Relaxed surfaces of K2BaSnTe4 (I-42m)

Miller indices refer to the conventional cell with roughly a = 8.6 Å, c = 8.5 Å. A slab's termination, or an adsorbate's site, needn't be the most stable one. Unless it was free, the lattice is the bulk crystal's, which may come from another functional.

A (100) slab (3 Ba, 6 K, 3 Sn and 12 Te atoms), relaxed in r2SCAN+rVV10:
24
Lattice="8.3393 0 0 0 8.4016 0 0 0 27.4354" pbc="T T F"
Te 2.415 1.438 7.926
Te 5.924 6.963 7.926
K 4.17 4.201 9.131
K 0 4.201 9.422
Sn 4.17 0 9.497
Ba 0 0 9.864
Te 5.678 1.771 11.086
Te 2.661 6.631 11.086
Te 1.582 2.598 12.076
Te 6.758 5.803 12.076
K 0 0 13.718
K 4.17 0 13.718
Sn 0 4.201 13.718
Ba 4.17 4.201 13.718
Te 6.758 2.598 15.359
Te 1.582 5.803 15.359
Te 2.661 1.771 16.349
Te 5.678 6.631 16.349
Ba 0 0 17.571
Sn 4.17 0 17.938
K 0 4.201 18.014
K 4.17 4.201 18.304
Te 5.924 1.438 19.509
Te 2.415 6.963 19.509

A (110) slab (3 Ba, 6 K, 3 Sn and 12 Te atoms), relaxed in r2SCAN+rVV10:
24
Lattice="7.2581 0 0 -2.4673 6.8258 0 0 0 33.6225" pbc="T T F"
K 0.228 5.505 8.03
Te 0.83 1.544 8.578
Te -1.512 4.34 10.655
Sn -0.029 0.109 10.8
Te 1.996 6.766 10.786
Ba 2.52 3.28 11.013
Te 0.854 1.266 13.197
K -0.122 4.982 13.757
K 4.765 1.51 13.853
Te 3.301 4.619 14.521
Te 3.314 0.681 16.811
Te -0.41 3.344 16.811
Sn 2.375 3.309 16.811
Ba 4.773 6.737 16.811
Te 3.301 4.619 19.102
K 4.765 1.51 19.77
K -0.122 4.982 19.865
Te 0.854 1.266 20.426
Ba 2.52 3.28 22.609
Sn -0.029 0.109 22.822
Te 1.996 6.766 22.836
Te -1.512 4.34 22.967
Te 0.83 1.544 25.045
K 0.228 5.505 25.592

A (101) slab (6 Ba, 12 K, 6 Sn and 24 Te atoms), relaxed in r2SCAN+rVV10 with the first 24 atoms held:
48
Lattice="8.4016 0 0 0 11.8377 0 0 0 33.556" pbc="T T F"
Te 5.818 3.002 13.134
Te 1.617 8.921 13.134
K 0 0.044 13.819
Ba 4.201 0.044 13.819
Ba 0 5.963 13.819
K 4.201 5.963 13.819
Te 1.617 3.005 14.503
Te 5.818 8.924 14.503
Te 6.785 0.751 16.774
Sn 0 3.026 16.778
K 4.201 3.026 16.778
Te 6.785 5.3 16.782
Te 2.584 6.67 16.774
K 0 8.944 16.778
Sn 4.201 8.944 16.778
Te 2.584 11.219 16.782
Te 1.617 3.046 19.053
Te 5.818 8.965 19.053
Ba 0 0.088 19.737
K 4.201 0.088 19.737
K 0 6.007 19.737
Ba 4.201 6.007 19.737
Te 5.818 3.049 20.422
Te 1.617 8.968 20.422
K 0.088 5.669 8.26
Te 1.133 8.916 8.466
Ba 0.119 0.255 8.555
Te 6.241 2.879 8.563
K 3.983 8.703 10.476
Te 2.747 5.222 10.616
Te 2.779 0.766 10.685
Sn 4.432 3.042 10.694
Te 6.715 6.599 10.975
Sn 8.274 8.864 10.957
Te 6.584 11.068 11.006
K 0.171 3.055 11.249
K 4.372 8.915 22.307
Te 2.383 0.902 22.55
Sn 4.074 3.105 22.599
Te 2.515 5.371 22.581
Te 6.948 6.748 22.94
Sn 0.231 8.928 22.862
Te 6.98 11.204 22.871
K 8.184 3.267 23.08
Te 2.04 9.09 24.993
Ba 4.32 11.715 25.001
Te 5.334 3.054 25.09
K 4.289 6.301 25.296

A (211) slab (3 Ba, 6 K, 3 Sn and 12 Te atoms), relaxed in r2SCAN+rVV10 with the first 8 atoms held:
24
Lattice="7.2581 0 0 -0.0719 11.8375 0 0 0 24.3662" pbc="T T F"
Sn 0 2.982 11.328
Te 4.467 2.985 11.326
K -0.036 8.9 11.328
Te 3.315 8.9 12.118
Te 0.953 0.713 12.644
Te 0.919 5.262 12.648
Ba 4.863 0.03 13.041
K 4.827 5.948 13.041
Te 2.115 8.683 7.66
K 4.856 2.733 7.927
Sn 4.64 8.881 8.467
Te 0.942 3.059 8.67
Te 5.888 6.535 8.932
Te 5.646 11.262 9.164
K 2.046 11.712 9.509
Ba 2.452 5.925 9.763
Te 6.824 8.919 14.702
Sn 2.359 8.849 14.807
K 2.431 2.897 14.951
Te 5.853 2.801 15.566
Te 3.246 11.135 16.045
Ba 6.939 5.818 16.108
Te 3.181 6.512 16.093
K 6.961 11.695 16.722
